Relaxed structures from a DFT study of N on O's site in amorphous InGaZnO4 (cooled at 3 K/ps)

They can include metastable forms and reference structures, such as a clean host or a free molecule. Learned potentials proposed many of the starting structures, and made any amorphous part.

A periodic cell (Ga24In24NO95Zn24, charge +1), relaxed in r2SCAN:
168
Lattice="12.7998 0 0 0 12.7998 0 0 0 12.7998" pbc="T T T"
O 6.852 11.251 0.13
O 1.648 11.755 0.166
In 1.698 2.588 0.251
O 4.062 6.533 0.267
O 6.427 8.664 0.438
In 3.441 12.697 0.466
In 9.917 6.386 0.747
O 9.585 10.46 0.66
O 11.567 12.302 0.701
O 4.524 3.424 0.787
O 5.46 0.618 0.875
O 1.961 4.685 0.934
O 11.31 7.777 1.012
Ga 3.486 8.162 1.02
O 12.649 1.993 1.142
O 11.784 4.861 1.098
O 1.664 8.111 1.085
O 9.044 4.561 1.211
Ga 3.936 5.068 1.411
Ga 0.318 11.565 1.392
O 12.576 9.839 1.514
O 6.092 5.738 1.732
Zn 9.41 12.225 1.71
Ga 5.492 2.203 1.84
O 4.295 11.252 1.795
Ga 6.134 11.765 1.843
O 2.549 1.336 1.861
In 10.78 3.123 1.867
O 7.205 2.841 2.131
Ga 0.507 5.148 2.108
Ga 7.501 4.676 2.214
O 10.042 1.163 2.368
O 8.746 7.895 2.362
Zn 6.785 8.587 2.441
In 10.467 9.258 2.362
O 7.563 12.74 2.62
O 4.309 8.315 2.667
Ga 0.701 8.583 2.653
In 0.78 1.503 3.096
O 0.486 6.673 3.112
O 0.297 12.171 3.14
O 3.524 5.178 3.197
O 6.389 10.402 3.164
O 9.87 11.086 3.303
O 0.53 3.767 3.367
O 4.901 2.297 3.547
In 8.449 1.785 3.617
In 4.078 10.229 3.666
Zn 3.591 0.953 3.786
O 1.907 9.457 3.833
O 11.938 8.801 3.856
O 10.107 3.305 3.97
O 7.761 5.003 3.998
In 4.629 6.695 4.122
Zn 8.435 6.975 4.118
Zn 2.396 3.931 4.196
O 6.507 7.67 4.274
In 7.836 11.485 4.343
In 11.051 12.543 4.256
Zn 6.044 3.727 4.391
O 10.335 6.304 4.386
Ga 11.958 7.048 4.438
N 3.086 12.075 4.645
O 12.21 1.381 4.679
O 2.195 2.019 4.662
Zn 11.944 3.217 4.872
In 1.134 11.204 4.918
O 9.116 0.263 5.091
O 7.242 2.466 5.185
In 9.429 4.692 5.418
O 5.318 5.134 5.46
Zn 1.807 8.358 5.531
O 8.275 9.836 5.49
O 4.816 9.911 5.671
O 6.16 12.511 5.734
O 3.366 7.286 5.761
O 0.347 7.086 5.866
O 12.043 11.539 5.905
In 6.525 8.8 6.038
O 2.176 4.269 6.136
O 3.257 12.415 6.145
O 11.99 4.533 6.216
Ga 6.065 1.516 6.261
O 8.401 6.461 6.303
Ga 0.809 5.43 6.501
O 1.342 9.912 6.622
Ga 4.838 11.509 6.574
In 2.365 1.725 6.733
O 4.432 2.316 6.665
Zn 4.099 4.232 6.665
Zn 6.636 5.771 6.737
Zn 8.686 0.558 6.916
Zn 12.18 9.795 7.095
Ga 9.002 10.038 7.176
O 10.428 8.977 7.433
O 9.518 4.037 7.472
Ga 3.871 7.263 7.512
O 5.713 7.449 7.467
Zn 12.022 12.695 7.537
Zn 9.682 7.174 7.584
O 7.22 1.534 7.7
O 0.664 1.13 7.784
O 8.553 11.648 7.903
O 7.455 9.326 7.98
O 10.247 0.964 8.133
Zn 11.548 4.767 8.128
O 3.84 5.487 8.146
O 6.413 4.794 8.403
O 0.72 5.604 8.37
O 5.03 11.115 8.374
Zn 1.899 9.822 8.55
Ga 9.963 2.663 8.675
Zn 8.238 4.809 8.841
O 11.407 11.329 8.829
O 10.962 6.418 8.86
O 3.139 8.277 8.854
O 0.115 9.027 8.881
O 2.376 2.805 8.981
Zn 2.225 4.77 9.111
Zn 6.883 11.017 9.058
O 8.472 6.739 9.301
In 6.755 7.913 9.32
O 4.617 0.832 9.435
O 11.527 3.292 9.425
Zn 12.786 7.165 9.418
In 6.681 1.814 9.613
In 0.448 2.16 9.64
Ga 5.032 5.123 9.62
In 9.601 12.25 9.635
O 2.306 11.352 9.722
Ga 4.045 11.908 9.742
O 8.568 3.064 9.855
Ga 11.475 9.736 9.874
Ga 3.616 2.153 10.181
O 5.069 3.327 10.217
O 7.363 12.551 10.235
O 5.454 6.792 10.517
Ga 9.927 6.812 10.513
O 3.237 5.34 10.668
O 6.631 9.597 10.664
O 9.704 10.295 10.701
In 3.328 7.495 10.816
O 11.287 8.054 10.852
Zn 1.002 11.826 11.102
O 0.129 0.824 11.17
O 1.175 7.176 11.201
O 0.744 3.687 11.396
O 10.183 0.072 11.506
O 10.192 5.274 11.543
O 12.363 10.416 11.47
O 4.762 11.762 11.512
O 2.998 1.542 11.792
O 6.896 1.859 11.769
Zn 11.744 4.172 11.835
Ga 6.481 0.017 11.921
In 8.724 3.601 11.929
O 7.005 4.767 11.854
Zn 1.669 5.394 11.892
O 8.618 7.372 12.032
Zn 5.68 3.399 12.091
Ga 5.448 10.005 12.119
O 3.841 9.062 12.178
In 8.273 9.445 12.16
Ga 10.748 11.192 12.168
Ga 11.562 1.074 12.441
O 10.526 2.662 12.502
In 12.784 8.477 12.489
In 6.372 6.626 12.584

A periodic cell (Ga24In24NO95Zn24, charge +1), relaxed in HSE06:
168
Lattice="12.7998 0 0 0 12.7998 0 0 0 12.7998" pbc="T T T"
O 6.841 11.264 0.128
In 1.597 2.521 0.196
O 1.66 11.784 0.182
O 4.091 6.48 0.333
O 6.442 8.681 0.402
In 3.445 12.726 0.5
O 9.584 10.465 0.65
O 11.567 12.304 0.695
O 4.602 3.492 0.833
In 9.875 6.432 0.765
O 5.455 0.638 0.892
O 1.898 4.644 0.909
O 11.32 7.773 0.991
Ga 3.498 8.124 1.021
O 11.765 4.841 1.114
O 1.676 8.105 1.07
O 12.597 1.995 1.155
O 9.072 4.568 1.213
Ga 3.738 5.011 1.39
Ga 0.316 11.565 1.387
O 12.593 9.834 1.493
Zn 9.396 12.229 1.715
O 2.497 1.359 1.846
O 6.37 6.021 1.793
O 4.288 11.303 1.846
Ga 6.133 11.754 1.843
Ga 5.491 2.216 1.87
In 10.727 3.127 1.86
Ga 0.469 5.123 2.12
O 7.161 2.922 2.241
Ga 7.56 4.743 2.249
O 9.971 1.197 2.321
In 10.488 9.263 2.343
O 8.807 7.891 2.375
Zn 6.785 8.491 2.419
Ga 0.713 8.574 2.631
O 7.545 12.735 2.637
O 4.304 8.31 2.672
In 0.752 1.495 3.091
O 0.479 6.665 3.084
O 6.404 10.366 3.133
O 0.298 12.158 3.137
O 3.519 5.167 3.192
O 9.885 11.084 3.291
O 0.534 3.757 3.376
In 8.448 1.778 3.638
O 4.871 2.259 3.562
In 4.091 10.222 3.668
Zn 3.553 0.923 3.781
O 11.952 8.798 3.828
O 1.913 9.443 3.817
O 10.1 3.309 3.973
O 7.804 5.006 4.046
In 4.646 6.678 4.103
Zn 8.453 6.982 4.142
Zn 2.39 3.906 4.207
O 6.509 7.658 4.31
In 7.829 11.463 4.321
In 11.047 12.505 4.282
Zn 6.073 3.695 4.366
O 10.359 6.312 4.427
Ga 11.975 7.054 4.423
O 12.164 1.368 4.636
O 2.158 1.988 4.67
N 3.073 12.047 4.672
Zn 11.932 3.21 4.858
In 1.136 11.173 4.895
O 9.11 0.234 5.085
O 7.234 2.428 5.197
In 9.453 4.702 5.429
O 5.32 5.105 5.429
Zn 1.825 8.342 5.515
O 8.255 9.846 5.494
O 3.401 7.29 5.745
O 4.828 9.919 5.664
O 0.373 7.059 5.835
O 6.159 12.504 5.752
O 12.065 11.54 5.904
In 6.516 8.804 6.04
O 2.181 4.264 6.136
O 3.261 12.399 6.129
O 11.999 4.505 6.226
Ga 6.047 1.503 6.272
O 8.416 6.453 6.325
Ga 0.805 5.411 6.497
O 1.34 9.895 6.603
Ga 4.839 11.505 6.576
In 2.365 1.691 6.721
O 4.409 2.295 6.679
Zn 4.104 4.222 6.652
Zn 6.631 5.776 6.703
Zn 8.657 0.538 6.914
Zn 12.181 9.795 7.092
Ga 8.986 10.032 7.172
O 10.422 8.989 7.409
O 9.522 4.028 7.465
Ga 3.885 7.256 7.498
O 5.719 7.452 7.468
Zn 12.022 12.701 7.538
Zn 9.691 7.186 7.595
O 7.197 1.527 7.713
O 0.682 1.123 7.792
O 8.553 11.634 7.914
O 7.446 9.316 7.973
O 10.222 0.956 8.129
Zn 11.553 4.763 8.136
O 3.85 5.485 8.136
O 6.419 4.821 8.391
O 0.725 5.609 8.36
O 5.022 11.136 8.378
Zn 1.902 9.829 8.534
Ga 9.949 2.656 8.666
Zn 8.244 4.82 8.813
O 3.143 8.274 8.834
O 11.41 11.338 8.836
O 10.963 6.414 8.867
O 0.115 9.041 8.874
O 2.361 2.806 9.024
Zn 2.238 4.77 9.086
Zn 6.877 11.013 9.058
O 8.48 6.749 9.315
In 6.763 7.902 9.315
O 11.526 3.261 9.388
Zn 12.781 7.176 9.404
O 4.618 0.84 9.477
In 6.683 1.804 9.624
In 0.44 2.161 9.635
Ga 5.043 5.135 9.607
In 9.6 12.241 9.629
O 2.308 11.358 9.724
Ga 4.042 11.915 9.751
O 8.564 3.075 9.853
Ga 11.492 9.753 9.88
Ga 3.622 2.171 10.201
O 5.066 3.35 10.219
O 7.367 12.545 10.239
O 5.458 6.793 10.515
Ga 9.936 6.832 10.521
O 6.642 9.592 10.649
O 3.227 5.375 10.657
O 9.714 10.302 10.705
In 3.32 7.506 10.782
O 11.301 8.07 10.838
Zn 1.015 11.837 11.121
O 0.169 0.875 11.22
O 1.179 7.191 11.197
O 0.712 3.699 11.39
O 10.214 0.067 11.478
O 12.372 10.424 11.476
O 4.756 11.743 11.518
O 10.196 5.3 11.552
O 3.024 1.576 11.824
O 6.859 1.841 11.754
Ga 6.459 0.01 11.912
In 8.749 3.663 11.9
Zn 11.732 4.189 11.9
O 7.017 4.774 11.883
Zn 1.649 5.389 11.851
O 8.644 7.401 12.028
Zn 5.69 3.402 12.09
In 8.275 9.458 12.15
Ga 5.458 9.989 12.101
O 3.866 9.01 12.176
Ga 10.752 11.193 12.165
Ga 11.536 1.079 12.441
O 10.503 2.666 12.486
In 12.786 8.473 12.48
In 6.37 6.629 12.59

A periodic cell (Ga24In24NO95Zn24, net moment 1 μB), relaxed in r2SCAN:
168
Lattice="12.7998 0 0 0 12.7998 0 0 0 12.7998" pbc="T T T"
In 1.543 2.453 0.125
O 7.023 11.365 0.073
O 1.682 11.762 0.23
O 4.117 6.422 0.291
O 6.413 8.698 0.391
In 3.483 12.719 0.518
O 9.617 10.409 0.626
O 11.571 12.251 0.718
In 9.818 6.437 0.807
O 4.578 3.49 0.865
O 1.866 4.639 0.872
Ga 3.466 8.055 0.947
O 11.333 7.722 0.962
O 1.652 7.996 1.064
O 12.562 1.96 1.178
O 9.058 4.534 1.24
O 11.784 4.834 1.153
O 4.547 10.886 1.193
O 5.319 0.613 1.316
Ga 3.672 4.997 1.37
Ga 0.34 11.543 1.446
O 12.631 9.798 1.477
Zn 9.529 12.24 1.634
O 2.492 1.436 1.722
O 6.464 6.121 1.807
Ga 6.228 11.776 1.762
In 10.773 3.117 1.892
Ga 5.321 2.286 2.061
Ga 0.511 5.078 2.165
O 9.964 1.221 2.257
O 7.062 2.928 2.338
Ga 7.542 4.736 2.271
In 10.538 9.218 2.287
O 8.812 7.884 2.397
Zn 6.769 8.367 2.366
O 4.35 8.208 2.57
O 7.675 12.681 2.594
Ga 0.739 8.549 2.652
In 0.924 1.444 3.122
O 0.492 6.628 3.124
O 6.42 10.364 3.052
O 3.476 5.191 3.169
O 10.029 11.062 3.237
O 0.369 12.118 3.199
O 0.645 3.694 3.404
In 4.168 10.121 3.404
In 8.461 1.728 3.629
O 4.679 2.578 3.742
O 11.95 8.775 3.82
O 1.958 9.382 3.8
N 3.226 11.94 3.866
O 10.112 3.267 4.007
O 7.81 5.027 4.071
In 4.647 6.651 4.093
In 8.069 11.291 4.113
Zn 2.599 3.715 4.198
Zn 8.428 7.025 4.21
Zn 3.962 0.856 4.296
O 6.473 7.715 4.342
In 11.199 12.441 4.316
Zn 6.183 3.765 4.448
O 10.337 6.308 4.373
Ga 11.96 7.038 4.42
O 12.235 1.365 4.611
O 2.275 1.817 4.777
Zn 11.997 3.187 4.852
O 9.156 0.147 5.045
In 1.485 11.315 5.056
O 7.24 2.368 5.218
In 9.502 4.699 5.44
Zn 1.821 8.298 5.438
O 5.339 5.153 5.473
O 8.226 9.779 5.451
O 5.449 0.028 5.594
O 4.678 10.056 5.577
O 3.397 7.263 5.724
O 0.326 7.077 5.868
O 12.213 11.528 5.944
In 6.359 8.95 6.041
O 2.151 4.263 6.077
O 11.938 4.519 6.195
O 8.44 6.463 6.324
Ga 5.96 1.622 6.359
Ga 0.783 5.4 6.45
Zn 4.045 4.295 6.625
O 1.408 9.812 6.584
Ga 4.425 11.613 6.571
Zn 6.641 5.86 6.73
O 2.735 12.352 6.652
Zn 8.689 0.565 6.846
O 4.363 2.421 6.838
In 2.32 1.646 6.887
Zn 12.242 9.723 6.976
Ga 8.995 10.016 7.119
O 10.45 8.989 7.346
O 9.491 4.044 7.495
Ga 3.849 7.274 7.482
O 5.686 7.511 7.472
Zn 9.693 7.199 7.595
Zn 12.05 12.671 7.56
O 7.19 1.449 7.696
O 0.47 1.286 7.82
O 8.576 11.638 7.801
O 7.438 9.346 7.941
O 10.178 0.985 8.133
Zn 11.533 4.756 8.135
O 3.818 5.513 8.145
O 0.692 5.572 8.331
O 4.981 11.12 8.298
O 6.407 4.811 8.372
Zn 1.891 9.873 8.512
Ga 9.904 2.67 8.701
Zn 8.23 4.871 8.821
O 3.106 8.295 8.804
O 0.104 9.036 8.823
O 10.942 6.417 8.87
Zn 6.841 11.027 8.945
O 11.414 11.373 8.86
O 2.325 2.779 9.021
Zn 2.208 4.747 9.071
O 8.45 6.794 9.315
In 6.722 7.982 9.343
O 4.616 0.835 9.383
Zn 12.77 7.17 9.368
O 11.436 3.326 9.475
In 6.649 1.86 9.59
Ga 5.028 5.118 9.593
In 9.586 12.244 9.592
In 0.358 2.199 9.69
Ga 4.038 11.907 9.7
Ga 11.498 9.759 9.839
O 2.304 11.336 9.772
O 8.495 3.093 9.875
O 7.426 12.548 10.075
Ga 3.62 2.14 10.163
O 5.06 3.341 10.221
O 5.449 6.767 10.497
Ga 9.907 6.865 10.536
O 3.198 5.333 10.645
In 3.297 7.474 10.719
O 6.548 9.655 10.663
O 9.698 10.301 10.664
O 11.288 8.09 10.821
O 1.144 7.162 11.142
Zn 1.034 11.841 11.168
O 0.208 0.899 11.311
O 0.68 3.706 11.367
O 12.392 10.42 11.448
O 4.811 11.795 11.449
O 10.225 0.056 11.487
O 10.179 5.335 11.581
Ga 6.541 12.689 11.704
O 3.064 1.54 11.787
O 6.723 1.717 11.751
Zn 1.617 5.388 11.843
In 8.756 3.691 11.926
Zn 11.717 4.221 11.922
O 6.968 4.709 11.932
O 8.599 7.414 12.029
Zn 5.648 3.312 12.13
O 3.778 8.949 12.112
In 8.198 9.509 12.11
Ga 10.762 11.161 12.133
Ga 5.289 10.058 12.318
Ga 11.52 1.069 12.497
O 10.506 2.68 12.469
In 12.793 8.454 12.458
In 6.36 6.627 12.556

A periodic cell (Ga24In24NO95Zn24, net moment 1 μB), relaxed in HSE06:
168
Lattice="12.7998 0 0 0 12.7998 0 0 0 12.7998" pbc="T T T"
In 1.525 2.445 0.129
O 7.014 11.368 0.07
O 1.679 11.778 0.247
O 4.126 6.415 0.309
O 6.417 8.7 0.377
In 3.473 12.731 0.547
O 9.611 10.413 0.621
O 11.563 12.261 0.723
In 9.779 6.479 0.802
O 4.596 3.497 0.87
O 1.875 4.633 0.879
O 11.319 7.725 0.945
Ga 3.464 8.044 0.953
O 1.651 8.012 1.06
O 12.544 1.965 1.171
O 9.069 4.564 1.234
O 11.795 4.816 1.174
O 4.543 10.896 1.187
O 5.292 0.614 1.364
Ga 3.675 4.989 1.377
O 12.627 9.798 1.471
Ga 0.329 11.543 1.45
Zn 9.53 12.261 1.635
O 2.46 1.437 1.727
O 6.519 6.153 1.782
Ga 6.224 11.781 1.757
In 10.753 3.126 1.882
Ga 5.305 2.296 2.079
O 9.876 1.28 2.183
Ga 0.522 5.062 2.172
Ga 7.556 4.747 2.266
In 10.546 9.227 2.27
O 7.033 2.957 2.381
O 8.83 7.895 2.4
Zn 6.773 8.351 2.357
O 4.338 8.209 2.578
Ga 0.737 8.548 2.646
O 7.667 12.675 2.604
O 6.418 10.365 3.039
In 0.906 1.435 3.124
O 0.481 6.625 3.103
O 3.497 5.199 3.169
O 10.037 11.071 3.23
O 0.372 12.106 3.206
O 0.662 3.683 3.407
In 4.188 10.116 3.402
In 8.457 1.727 3.634
O 4.639 2.582 3.747
O 11.94 8.764 3.796
O 1.948 9.372 3.8
N 3.225 11.91 3.872
O 10.097 3.276 4.001
O 7.817 5.033 4.065
In 4.633 6.657 4.113
In 8.075 11.287 4.093
Zn 2.609 3.691 4.198
Zn 8.432 7.019 4.212
Zn 3.939 0.849 4.313
O 6.463 7.708 4.35
In 11.207 12.406 4.342
Zn 6.184 3.759 4.434
O 10.341 6.312 4.409
Ga 11.962 7.035 4.404
O 12.174 1.366 4.54
O 2.238 1.786 4.797
Zn 11.989 3.189 4.832
O 9.158 0.139 5.038
In 1.495 11.292 5.055
O 7.222 2.349 5.209
In 9.497 4.698 5.435
Zn 1.817 8.29 5.437
O 8.197 9.805 5.448
O 5.338 5.145 5.465
O 5.429 0.034 5.6
O 4.698 10.06 5.569
O 3.412 7.284 5.737
O 0.333 7.057 5.841
In 6.356 8.945 6.038
O 12.234 11.542 5.955
O 2.169 4.284 6.058
O 11.956 4.499 6.197
O 8.44 6.44 6.334
Ga 5.95 1.617 6.364
Ga 0.788 5.39 6.441
Zn 4.048 4.288 6.628
O 1.401 9.806 6.581
Ga 4.429 11.606 6.569
O 2.738 12.33 6.649
Zn 6.629 5.863 6.725
O 4.347 2.407 6.839
Zn 8.681 0.552 6.851
In 2.328 1.608 6.896
Zn 12.236 9.731 6.988
Ga 8.983 10.014 7.106
O 10.438 8.989 7.291
O 9.497 4.031 7.482
Ga 3.86 7.272 7.492
O 5.69 7.519 7.478
Zn 9.702 7.203 7.588
Zn 12.058 12.676 7.582
O 7.176 1.454 7.701
O 0.5 1.273 7.848
O 8.584 11.627 7.808
O 7.438 9.333 7.928
O 10.165 0.979 8.143
Zn 11.545 4.756 8.13
O 3.83 5.514 8.146
O 0.705 5.579 8.32
O 4.983 11.132 8.297
O 6.411 4.825 8.377
Zn 1.891 9.868 8.512
Ga 9.906 2.669 8.699
Zn 8.237 4.871 8.793
O 3.111 8.29 8.809
O 0.098 9.043 8.827
O 10.947 6.417 8.866
Zn 6.843 11.01 8.945
O 11.407 11.363 8.86
O 2.326 2.781 9.056
Zn 2.219 4.748 9.064
O 8.462 6.796 9.316
In 6.739 7.974 9.34
O 4.611 0.837 9.408
O 11.45 3.311 9.442
Zn 12.774 7.172 9.367
In 6.65 1.853 9.595
Ga 5.035 5.123 9.595
In 9.591 12.234 9.593
In 0.366 2.208 9.702
Ga 4.037 11.906 9.698
O 2.306 11.337 9.774
O 8.499 3.097 9.874
Ga 11.511 9.769 9.86
O 7.437 12.539 10.066
Ga 3.626 2.143 10.19
O 5.061 3.349 10.228
O 5.461 6.769 10.496
Ga 9.92 6.874 10.528
O 3.203 5.361 10.637
In 3.297 7.483 10.715
O 6.573 9.642 10.652
O 9.707 10.306 10.674
O 11.295 8.096 10.816
O 1.149 7.169 11.153
Zn 1.044 11.846 11.182
O 0.204 0.91 11.311
O 0.682 3.712 11.381
O 4.818 11.766 11.434
O 10.238 0.053 11.477
O 12.393 10.421 11.465
O 10.198 5.359 11.585
O 6.682 1.683 11.73
Ga 6.531 12.662 11.675
O 3.058 1.54 11.809
Zn 1.641 5.387 11.848
In 8.789 3.741 11.901
Zn 11.732 4.236 11.978
O 6.988 4.71 11.951
O 8.601 7.43 12.02
Zn 5.673 3.307 12.134
O 3.791 8.928 12.118
In 8.198 9.516 12.104
Ga 10.762 11.166 12.138
Ga 5.286 10.055 12.329
O 10.503 2.695 12.449
Ga 11.512 1.079 12.493
In 6.354 6.631 12.546
In 12.79 8.447 12.461

A periodic cell (Ga24In24NO95Zn24, charge -1), relaxed in r2SCAN:
168
Lattice="12.7998 0 0 0 12.7998 0 0 0 12.7998" pbc="T T T"
In 1.547 2.388 0.082
O 7.084 11.393 0.076
O 4.107 6.426 0.299
O 6.411 8.687 0.358
O 1.636 11.875 0.354
O 9.629 10.389 0.613
O 11.502 12.27 0.722
In 9.817 6.429 0.808
O 4.603 3.514 0.904
O 1.842 4.658 0.867
O 11.334 7.715 0.951
Ga 3.477 8.071 0.956
O 1.658 8.043 1.067
O 12.537 1.97 1.161
O 9.027 4.529 1.231
O 11.756 4.844 1.159
O 4.615 10.788 1.176
O 5.239 0.563 1.442
Ga 3.642 4.993 1.367
O 12.603 9.799 1.488
Ga 0.236 11.556 1.478
In 3.28 12.49 1.454
Zn 9.513 12.244 1.632
Ga 6.253 11.757 1.743
O 2.448 1.622 1.817
O 6.476 6.149 1.802
In 10.747 3.126 1.879
Ga 5.262 2.269 2.099
O 9.92 1.25 2.226
Ga 0.499 5.073 2.162
Ga 7.513 4.733 2.266
Zn 6.759 8.354 2.345
In 10.529 9.213 2.28
O 7.009 2.934 2.38
O 8.814 7.876 2.383
O 4.352 8.205 2.589
O 7.682 12.676 2.595
Ga 0.732 8.553 2.658
O 6.46 10.341 3.046
O 0.48 6.635 3.109
In 0.846 1.495 3.154
O 3.47 5.184 3.169
O 10.025 11.064 3.23
O 0.282 12.153 3.217
O 0.615 3.716 3.429
In 4.217 10.116 3.469
In 8.443 1.729 3.625
N 3.208 11.947 3.569
O 4.632 2.558 3.795
O 11.935 8.773 3.819
O 1.949 9.372 3.813
O 10.087 3.28 3.998
O 7.795 5.041 4.063
In 4.635 6.648 4.093
In 8.07 11.287 4.114
Zn 2.651 3.646 4.178
Zn 8.43 7.028 4.193
O 6.474 7.705 4.343
Zn 3.942 0.759 4.363
Zn 6.159 3.752 4.433
O 10.336 6.3 4.365
Ga 11.956 7.037 4.416
In 11.183 12.429 4.354
O 12.169 1.392 4.644
O 2.243 1.769 4.798
Zn 11.961 3.22 4.855
O 9.144 0.148 5.043
In 1.569 11.342 4.952
O 7.248 2.389 5.222
In 9.473 4.7 5.432
O 8.263 9.763 5.438
O 5.337 5.152 5.465
Zn 1.816 8.317 5.46
O 5.51 0.011 5.614
O 4.716 10.038 5.6
O 3.392 7.269 5.727
O 0.329 7.084 5.857
O 12.234 11.531 5.943
O 2.168 4.27 6.039
In 6.402 8.935 6.043
O 11.949 4.542 6.2
O 8.449 6.474 6.32
Ga 5.973 1.627 6.359
Ga 0.806 5.404 6.424
Zn 4.044 4.293 6.62
O 1.447 9.863 6.568
Ga 4.465 11.605 6.576
O 2.784 12.362 6.57
Zn 6.646 5.867 6.702
Zn 8.683 0.558 6.845
O 4.376 2.421 6.834
In 2.324 1.641 6.896
Zn 12.274 9.75 6.959
Ga 9.028 10.008 7.108
O 10.485 8.977 7.307
O 9.501 4.04 7.483
Ga 3.858 7.287 7.479
O 5.694 7.514 7.469
Zn 9.719 7.197 7.59
Zn 12.063 12.662 7.553
O 7.21 1.476 7.694
O 8.58 11.625 7.782
O 0.497 1.242 7.859
O 7.48 9.319 7.928
O 10.183 0.979 8.115
Zn 11.555 4.76 8.133
O 3.835 5.523 8.135
O 0.711 5.599 8.305
O 4.994 11.107 8.296
O 6.432 4.847 8.351
Zn 1.911 9.901 8.503
Ga 9.911 2.663 8.688
Zn 8.248 4.86 8.809
O 3.106 8.299 8.802
O 0.13 9.05 8.814
O 11.408 11.358 8.835
O 2.322 2.817 8.93
O 10.967 6.421 8.873
Zn 6.848 10.989 8.969
Zn 2.216 4.773 9.055
O 8.481 6.777 9.308
In 6.753 7.952 9.328
O 4.606 0.842 9.35
O 11.451 3.313 9.443
Zn 12.79 7.183 9.357
In 6.652 1.838 9.592
Ga 5.053 5.122 9.573
In 9.588 12.236 9.572
In 0.387 2.206 9.7
Ga 4.056 11.911 9.704
Ga 11.539 9.778 9.845
O 2.313 11.351 9.786
O 8.501 3.087 9.866
Ga 3.615 2.184 10.092
O 7.449 12.547 10.058
O 5.094 3.349 10.166
O 5.454 6.763 10.487
Ga 9.927 6.871 10.539
O 3.202 5.327 10.638
O 6.614 9.616 10.628
In 3.295 7.463 10.713
O 9.72 10.302 10.658
O 11.309 8.103 10.815
O 1.146 7.158 11.141
O 0.226 0.913 11.337
O 4.923 11.685 11.337
Zn 1.138 11.877 11.253
O 10.251 0.063 11.447
O 0.652 3.718 11.35
O 12.425 10.445 11.464
O 10.17 5.33 11.573
O 3.076 1.721 11.717
Ga 6.517 12.661 11.681
O 6.691 1.692 11.752
Zn 1.616 5.369 11.833
In 8.724 3.695 11.917
Zn 11.705 4.22 11.922
O 6.919 4.674 11.941
O 8.616 7.407 12.021
Zn 5.565 3.255 12.112
O 3.768 8.934 12.098
In 8.205 9.502 12.106
Ga 10.759 11.166 12.115
Ga 5.273 10.05 12.287
Ga 11.505 1.085 12.486
O 10.48 2.688 12.451
In 6.345 6.609 12.545
In 12.798 8.458 12.459
